Relaxed structures from a DFT study of Si on Ir's site at the 1/2⟨110⟩ edge dislocation in Ir (Fm-3m)

They can include metastable forms and reference structures, such as a clean host or a free molecule. Learned potentials proposed many of the starting structures, and made any amorphous part.

The defect in the perfect supercell (Ir287Si), relaxed in PBEsol with the first 48 atoms held:
288
Lattice="21.6691 0 0 10.8345 19.9043 0 0 0 9.383" pbc="T T T"
Ir 5.417 6.635 0
Ir 8.126 6.635 0
Ir 10.835 6.635 0
Ir 13.543 6.635 0
Ir 9.48 2.212 0.782
Ir 17.606 8.846 0.782
Ir 20.315 8.846 0.782
Ir 23.023 8.846 0.782
Ir 20.315 15.481 0.782
Ir 8.126 4.423 1.564
Ir 10.835 4.423 1.564
Ir 18.96 11.058 1.564
Ir 21.669 11.058 1.564
Ir 9.48 0 2.346
Ir 6.772 6.635 2.346
Ir 9.48 6.635 2.346
Ir 12.189 6.635 2.346
Ir 20.315 13.27 2.346
Ir 16.252 8.846 3.128
Ir 18.96 8.846 3.128
Ir 21.669 8.846 3.128
Ir 24.378 8.846 3.128
Ir 9.48 4.423 3.91
Ir 20.315 11.058 3.91
Ir 5.417 6.635 4.692
Ir 8.126 6.635 4.692
Ir 10.835 6.635 4.692
Ir 13.543 6.635 4.692
Ir 9.48 2.212 5.473
Ir 17.606 8.846 5.473
Ir 20.315 8.846 5.473
Ir 23.023 8.846 5.473
Ir 20.315 15.481 5.473
Ir 8.126 4.423 6.255
Ir 10.835 4.423 6.255
Ir 18.96 11.058 6.255
Ir 21.669 11.058 6.255
Ir 9.48 0 7.037
Ir 6.772 6.635 7.037
Ir 9.48 6.635 7.037
Ir 12.189 6.635 7.037
Ir 20.315 13.27 7.037
Ir 16.252 8.846 7.819
Ir 18.96 8.846 7.819
Ir 21.669 8.846 7.819
Ir 24.378 8.846 7.819
Ir 9.48 4.423 8.601
Ir 20.315 11.058 8.601
Ir 2.706 -0.002 0.001
Ir 5.417 0.001 0
Ir 8.127 -0.001 -0.001
Ir 10.835 -0.001 -0.001
Ir 13.543 0.002 0.001
Ir 16.254 -0.002 0.002
Ir 16.252 6.634 0.001
Ir 18.961 6.635 0
Ir 21.669 6.635 0.001
Ir 24.378 6.635 0
Ir 8.128 13.271 -0.001
Ir 10.832 13.272 -0.001
Ir 16.251 13.27 0
Ir 18.961 13.27 -0.001
Ir 21.669 13.27 0
Ir 24.378 13.269 0
Ir 1.357 2.217 0.782
Ir 4.065 2.211 0.782
Ir 6.771 2.211 0.783
Ir 12.189 2.211 0.782
Ir 14.896 2.211 0.782
Ir 17.604 2.215 0.782
Ir 20.315 2.21 0.779
Ir 6.772 8.846 0.782
Ir 9.48 8.846 0.781
Ir 12.189 8.847 0.782
Ir 14.898 8.845 0.782
Ir 25.732 8.846 0.782
Ir 9.479 15.495 0.774
Ir 12.184 15.484 0.778
Ir 14.894 15.484 0.779
Ir 17.606 15.481 0.781
Ir 23.024 15.48 0.782
Ir 25.735 15.483 0.78
Ir 28.446 15.483 0.78
Ir 10.823 17.693 1.544
Ir 29.804 17.693 1.548
Ir 2.705 4.417 1.562
Ir 5.418 4.424 1.564
Ir 13.543 4.424 1.564
Ir 16.255 4.416 1.562
Ir 18.962 4.424 1.564
Ir 21.668 4.425 1.564
Ir 8.125 11.057 1.563
Ir 10.835 11.057 1.563
Ir 13.543 11.059 1.563
Ir 16.252 11.058 1.563
Ir 24.378 11.057 1.564
Ir 27.087 11.059 1.563
Ir 13.536 17.695 1.568
Ir 16.252 17.692 1.566
Ir 18.96 17.692 1.564
Ir 21.669 17.693 1.564
Ir 24.377 17.692 1.567
Ir 27.092 17.694 1.57
Ir 1.354 0 2.341
Ir 4.061 -0.001 2.344
Ir 6.772 0 2.345
Ir 12.188 0 2.345
Ir 14.899 0 2.344
Ir 17.606 0 2.342
Ir 4.062 6.632 2.346
Ir 14.899 6.631 2.346
Ir 17.606 6.634 2.346
Ir 20.315 6.632 2.349
Ir 23.024 6.634 2.346
Ir 9.48 13.267 2.35
Ir 12.186 13.273 2.345
Ir 14.897 13.27 2.345
Ir 17.606 13.27 2.345
Ir 23.024 13.269 2.345
Ir 25.733 13.27 2.345
Ir 28.444 13.272 2.345
Ir 31.148 19.9 2.342
Ir 2.709 2.21 3.13
Ir 5.417 2.211 3.128
Ir 8.126 2.212 3.128
Ir 10.834 2.211 3.128
Ir 13.543 2.211 3.128
Ir 16.251 2.21 3.13
Ir 18.96 2.209 3.122
Ir 21.67 2.21 3.123
Ir 5.418 8.848 3.128
Ir 8.126 8.847 3.127
Ir 10.834 8.847 3.127
Ir 13.543 8.848 3.127
Ir 10.832 15.486 3.13
Ir 13.541 15.482 3.125
Ir 16.251 15.481 3.127
Ir 18.96 15.481 3.127
Ir 21.669 15.481 3.127
Ir 24.378 15.481 3.127
Ir 27.088 15.482 3.126
Ir 29.797 15.485 3.131
Ir 4.063 4.422 3.909
Ir 6.771 4.423 3.91
Ir 12.189 4.423 3.91
Ir 14.898 4.422 3.91
Ir 17.606 4.423 3.91
Ir 20.315 4.416 3.914
Ir 23.024 4.423 3.91
Ir 6.771 11.059 3.909
Ir 9.48 11.065 3.905
Ir 12.189 11.058 3.909
Ir 14.897 11.059 3.909
Ir 17.606 11.059 3.909
Ir 23.024 11.058 3.909
Ir 25.732 11.059 3.91
Ir 12.194 17.693 3.909
Ir 14.901 17.693 3.91
Ir 17.607 17.693 3.909
Ir 20.315 17.693 3.91
Ir 23.023 17.692 3.91
Ir 25.729 17.692 3.909
Ir 28.436 17.693 3.91
Ir 31.149 17.693 3.909
Ir 2.707 -0.001 4.693
Ir 5.417 0 4.692
Ir 8.126 0.001 4.692
Ir 10.835 0 4.692
Ir 13.544 0 4.692
Ir 16.254 -0.001 4.694
Ir 16.253 6.633 4.692
Ir 18.961 6.634 4.692
Ir 21.669 6.634 4.692
Ir 24.377 6.633 4.691
Ir 8.125 13.271 4.696
Ir 10.836 13.272 4.696
Ir 13.544 13.271 4.689
Ir 16.253 13.27 4.691
Ir 18.961 13.27 4.691
Ir 21.669 13.27 4.691
Ir 24.378 13.27 4.691
Ir 27.086 13.271 4.689
Ir 10.832 19.9 4.688
Ir 29.797 19.899 4.689
Ir 1.351 2.209 5.473
Ir 4.062 2.211 5.474
Ir 6.771 2.212 5.474
Ir 12.189 2.211 5.474
Ir 14.898 2.211 5.474
Ir 17.609 2.208 5.474
Ir 20.315 2.214 5.469
Ir 6.771 8.847 5.473
Ir 9.48 8.849 5.47
Ir 12.189 8.847 5.473
Ir 14.896 8.85 5.474
Ir 25.733 8.849 5.474
Ir 9.481 15.486 5.476
Ir 12.189 15.481 5.477
Ir 14.896 15.481 5.475
Ir 17.607 15.481 5.473
Ir 23.023 15.481 5.473
Ir 25.734 15.482 5.475
Ir 28.441 15.481 5.478
Ir 13.537 17.691 6.249
Ir 2.708 4.422 6.256
Ir 5.417 4.424 6.255
Ir 13.543 4.423 6.256
Ir 16.252 4.422 6.256
Ir 18.96 4.424 6.255
Ir 21.67 4.424 6.256
Ir 8.127 11.057 6.255
Ir 10.833 11.057 6.255
Ir 13.54 11.065 6.257
Ir 16.252 11.057 6.256
Ir 24.377 11.057 6.255
Ir 27.09 11.064 6.257
Ir 10.826 17.693 6.27
Ir 16.253 17.693 6.252
Ir 18.961 17.693 6.255
Ir 21.669 17.693 6.255
Ir 24.377 17.693 6.253
Ir 27.094 17.691 6.251
Ir 29.807 17.692 6.276
Ir 6.771 0.001 7.037
Ir 12.189 0 7.038
Ir 4.063 6.636 7.037
Ir 14.898 6.636 7.037
Ir 17.606 6.634 7.037
Ir 20.315 6.635 7.038
Ir 23.023 6.635 7.037
Ir 9.48 13.271 7.04
Ir 12.191 13.266 7.036
Ir 14.899 13.27 7.037
Ir 17.606 13.27 7.037
Ir 23.024 13.27 7.036
Ir 25.73 13.27 7.037
Ir 28.438 13.264 7.036
Ir 12.184 19.902 7.039
Ir 14.894 19.902 7.039
Ir 25.735 19.901 7.04
Ir 28.446 19.901 7.041
Ir 31.15 19.89 7.045
Ir 2.706 2.21 7.82
Ir 5.417 2.212 7.819
Ir 8.126 2.211 7.819
Ir 10.834 2.211 7.82
Ir 13.544 2.211 7.819
Ir 16.255 2.209 7.821
Ir 18.963 2.209 7.819
Ir 21.668 2.211 7.819
Ir 5.417 8.846 7.819
Ir 8.127 8.846 7.818
Ir 10.834 8.846 7.819
Ir 13.543 8.847 7.819
Ir 10.825 15.496 7.825
Ir 13.541 15.483 7.817
Ir 16.252 15.479 7.818
Ir 18.96 15.482 7.819
Ir 21.669 15.482 7.82
Ir 24.378 15.48 7.819
Ir 27.089 15.483 7.818
Ir 29.803 15.494 7.824
Ir 4.063 4.423 8.601
Ir 6.771 4.423 8.601
Ir 12.189 4.423 8.601
Ir 14.898 4.423 8.6
Ir 17.607 4.424 8.6
Ir 20.315 4.419 8.601
Ir 23.023 4.425 8.6
Ir 6.772 11.056 8.602
Ir 9.48 11.062 8.601
Ir 12.188 11.057 8.602
Ir 14.897 11.058 8.602
Ir 17.606 11.058 8.601
Ir 23.023 11.058 8.601
Ir 25.732 11.058 8.601
Ir 12.172 17.693 8.6
Ir 14.899 17.693 8.599
Ir 17.595 17.693 8.6
Ir 20.315 17.693 8.601
Ir 23.034 17.693 8.602
Ir 25.731 17.692 8.603
Ir 28.456 17.692 8.602
Si 31.15 17.692 8.601
Ir 13.54 13.272 9.381
Ir 27.089 13.272 9.381
Ir 10.827 19.892 9.378
Ir 29.804 19.889 9.376
